Relaxed surfaces of CrTe5 (P2/m)

Miller indices refer to the conventional cell with roughly a = 6.0 Å, b = 4.1 Å, c = 7.4 Å, beta = 93.4°. A slab's termination, or an adsorbate's site, needn't be the most stable one. Unless it was free, the lattice is the bulk crystal's, which may come from another functional.

A (100) slab (4 Cr and 20 Te atoms), relaxed in r2SCAN:
24
Lattice="4.0764 0 0 0 7.3267 0 0 0 35.6959" pbc="T T F"
Te 0 2.482 7.145
Te 2.038 6.671 7.303
Te 2.038 4.045 8.751
Cr 0 0.354 8.878
Te 2.038 1.428 10.423
Te 0 5.478 10.438
Te 0 2.845 13.198
Te 2.038 6.959 13.237
Cr 0 0.667 14.808
Te 2.038 4.333 14.83
Te 2.038 1.707 16.366
Te 0 5.832 16.464
Te 0 3.199 19.232
Te 2.038 7.324 19.33
Cr 0 1.037 20.888
Te 2.038 4.697 20.866
Te 2.038 2.072 22.459
Te 0 6.186 22.498
Te 2.038 0.275 25.273
Te 0 3.552 25.257
Cr 0 1.35 26.818
Te 2.038 4.985 26.944
Te 2.038 2.36 28.393
Te 0 6.547 28.551

A (100) slab (4 Cr and 20 Te atoms, net moment 0.1 μB), relaxed in r2SCAN:
24
Lattice="4.0764 0 0 0 7.3267 0 0 0 35.7382" pbc="T T F"
Te 0 2.816 7.182
Te 2.038 7.027 7.343
Te 2.038 4.378 8.783
Cr 0 0.695 8.916
Te 2.038 1.776 10.46
Te 0 5.813 10.476
Te 0 3.218 13.22
Te 2.038 7.319 13.276
Cr 0 1.035 14.844
Te 2.038 4.702 14.856
Te 2.038 2.064 16.41
Te 0 6.202 16.487
Te 2.038 0.321 19.328
Te 0 3.511 19.251
Cr 0 1.351 20.894
Te 2.038 5.01 20.882
Te 2.038 2.394 22.462
Te 0 6.494 22.518
Te 2.038 0.61 25.279
Te 0 3.899 25.262
Cr 0 1.691 26.822
Te 2.038 5.334 26.955
Te 2.038 2.685 28.396
Te 0 6.896 28.556
